Relaxed surfaces of KMnS2 (C2/c)

Miller indices refer to the conventional cell with roughly a = 8.2 Å, b = 10.1 Å, c = 6.0 Å, beta = 119.3°. A slab's termination, or an adsorbate's site, needn't be the most stable one. Unless it was free, the lattice is the bulk crystal's, which may come from another functional.

A (010) slab (4 K, 4 Mn and 8 S atoms), relaxed in r2SCAN:
16
Lattice="5.9615 0 0 -1.9242 7.1792 0 0 0 23.5155" pbc="T T F"
K 1.49 0 7.867
S 5.04 2.099 8.338
S 1.979 5.081 8.338
Mn 3.509 3.59 9.085
Mn 0.528 3.59 9.247
S 2.071 2.149 10.085
S -1.015 5.03 10.085
K 4.471 0 10.733
K 3.509 3.59 12.786
S -0.053 1.44 13.429
S 1.109 5.739 13.429
Mn 1.49 0 14.267
Mn 4.471 0 14.43
S 2.94 1.491 15.177
S 4.078 5.689 15.177
K 0.528 3.59 15.648

A (010) slab with H added as an adsorbate (1 H, 8 K, 8 Mn and 16 S atoms, net moment 1 μB), relaxed in r2SCAN with the first 16 atoms held:
33
Lattice="4.0373 7.1792 0 -7.8857 7.1792 0 0 0 23.5155" pbc="T T F"
K -6.395 7.179 6.617
K -0.434 7.179 6.617
S -0.922 2.099 7.088
S -3.983 5.081 7.088
S 1.979 5.081 7.088
S -2.846 9.278 7.088
Mn -2.452 3.59 7.835
Mn -4.377 10.769 7.835
Mn 0.528 3.59 7.997
Mn -1.396 10.769 7.997
S -1.015 5.03 8.835
S -5.814 9.328 8.835
S 0.147 9.328 8.835
S -2.939 12.209 8.835
K -3.415 7.179 9.483
K 2.547 7.179 9.483
K -2.349 3.473 11.522
K -4.256 10.883 11.488
S -4.875 5.541 12.111
S 1.047 5.725 12.091
S -0.027 1.275 12.212
S -2.196 8.487 12.326
Mn -0.521 7.083 13.006
Mn -6.53 6.852 13.192
Mn -3.489 6.87 13.234
Mn 2.513 7.067 13.222
S -1.877 5.492 13.938
S 0.936 8.572 13.88
S -4.087 12.634 14.197
K 0.746 3.578 14.353
K -1.432 10.655 14.438
S -4.971 8.181 14.628
H -4.925 7.359 15.692

A (010) slab with H added as an adsorbate (1 H, 8 K, 8 Mn and 16 S atoms, net moment 1 μB), relaxed in r2SCAN with the first 16 atoms held:
33
Lattice="4.0373 7.1792 0 -7.8857 7.1792 0 0 0 23.5155" pbc="T T F"
K -6.395 7.179 6.617
K -0.434 7.179 6.617
S -0.922 2.099 7.088
S -3.983 5.081 7.088
S 1.979 5.081 7.088
S -2.846 9.278 7.088
Mn -2.452 3.59 7.835
Mn -4.377 10.769 7.835
Mn 0.528 3.59 7.997
Mn -1.396 10.769 7.997
S -1.015 5.03 8.835
S -5.814 9.328 8.835
S 0.147 9.328 8.835
S -2.939 12.209 8.835
K -3.415 7.179 9.483
K 2.547 7.179 9.483
K -2.329 3.715 11.492
K -4.326 10.654 11.502
S 1.13 5.655 12.048
S -2.004 8.444 12.117
S -4.923 5.66 12.219
S -0.201 1.386 12.423
Mn -0.537 6.947 13.112
Mn -6.456 7.092 13.086
Mn -3.415 7.04 13.24
Mn 2.476 6.963 13.248
S -4.957 8.56 13.95
S -3.854 12.696 13.941
S -2.041 5.483 14.165
H 1.272 9.429 14.175
K 0.718 3.645 14.45
K -1.534 10.592 14.387
S 0.98 8.203 14.656

A (010) slab (8 K, 8 Mn and 16 S atoms), relaxed in r2SCAN with the first 16 atoms held:
32
Lattice="4.0373 7.1792 0 -7.8857 7.1792 0 0 0 23.5155" pbc="T T F"
K -6.395 7.179 6.617
K -0.434 7.179 6.617
S -0.922 2.099 7.088
S -3.983 5.081 7.088
S 1.979 5.081 7.088
S -2.846 9.278 7.088
Mn -2.452 3.59 7.835
Mn -4.377 10.769 7.835
Mn 0.528 3.59 7.997
Mn -1.396 10.769 7.997
S -1.015 5.03 8.835
S -5.814 9.328 8.835
S 0.147 9.328 8.835
S -2.939 12.209 8.835
K -3.415 7.179 9.483
K 2.547 7.179 9.483
K -2.46 3.58 11.533
K -4.376 10.767 11.531
S -0.061 1.434 12.179
S -4.856 5.738 12.171
S 1.104 5.731 12.181
S -1.977 8.616 12.185
Mn -6.4 7.175 13.013
Mn -0.438 7.171 13.022
Mn -3.419 7.175 13.178
Mn 2.543 7.17 13.181
S -1.894 5.683 13.929
S -4.951 8.666 13.922
S 1.014 8.658 13.934
S -3.809 12.861 13.926
K 0.519 3.583 14.398
K -1.387 10.772 14.397

A (010) slab (8 K, 8 Mn and 16 S atoms), relaxed in HSE06+D4 with the first 16 atoms held:
32
Lattice="4.0373 7.1792 0 -7.8857 7.1792 0 0 0 23.5155" pbc="T T F"
K -6.395 7.179 6.617
K -0.434 7.179 6.617
S -0.922 2.099 7.088
S -3.983 5.081 7.088
S 1.979 5.081 7.088
S -2.846 9.278 7.088
Mn -2.452 3.59 7.835
Mn -4.377 10.769 7.835
Mn 0.528 3.59 7.997
Mn -1.396 10.769 7.997
S -1.015 5.03 8.835
S -5.814 9.328 8.835
S 0.147 9.328 8.835
S -2.939 12.209 8.835
K -3.415 7.179 9.483
K 2.547 7.179 9.483
K -2.452 3.59 11.45
K -4.377 10.769 11.45
S -0.068 1.468 12.104
S -4.837 5.711 12.104
S 1.124 5.711 12.104
S -1.992 8.647 12.104
Mn -6.395 7.179 12.874
Mn -0.434 7.179 12.874
Mn -3.415 7.179 13.108
Mn 2.547 7.179 13.108
S -1.87 5.662 13.781
S -4.959 8.696 13.781
S 1.003 8.696 13.781
S -3.794 12.841 13.781
K 0.528 3.59 14.299
K -1.396 10.769 14.299

A (010) slab with H added as an adsorbate (1 H, 8 K, 8 Mn and 16 S atoms, net moment 1 μB), relaxed in HSE06+D4 with the first 16 atoms held:
33
Lattice="4.0373 7.1792 0 -7.8857 7.1792 0 0 0 23.5155" pbc="T T F"
K -6.395 7.179 6.617
K -0.434 7.179 6.617
S -0.922 2.099 7.088
S -3.983 5.081 7.088
S 1.979 5.081 7.088
S -2.846 9.278 7.088
Mn -2.452 3.59 7.835
Mn -4.377 10.769 7.835
Mn 0.528 3.59 7.997
Mn -1.396 10.769 7.997
S -1.015 5.03 8.835
S -5.814 9.328 8.835
S 0.147 9.328 8.835
S -2.939 12.209 8.835
K -3.415 7.179 9.483
K 2.547 7.179 9.483
K -2.346 3.47 11.42
K -4.325 10.836 11.442
S -4.811 5.532 12.002
S -0.042 1.327 12.092
S 1.059 5.691 12.053
S -2.191 8.548 12.246
Mn -0.512 7.113 12.858
Mn -6.508 6.877 13.004
Mn 2.525 7.083 13.147
Mn -3.478 6.903 13.151
S 0.942 8.625 13.719
S -1.867 5.49 13.771
S -4.041 12.641 14.076
K 0.67 3.536 14.261
K -1.415 10.695 14.324
S -4.981 8.208 14.535
H -5.115 7.326 15.539
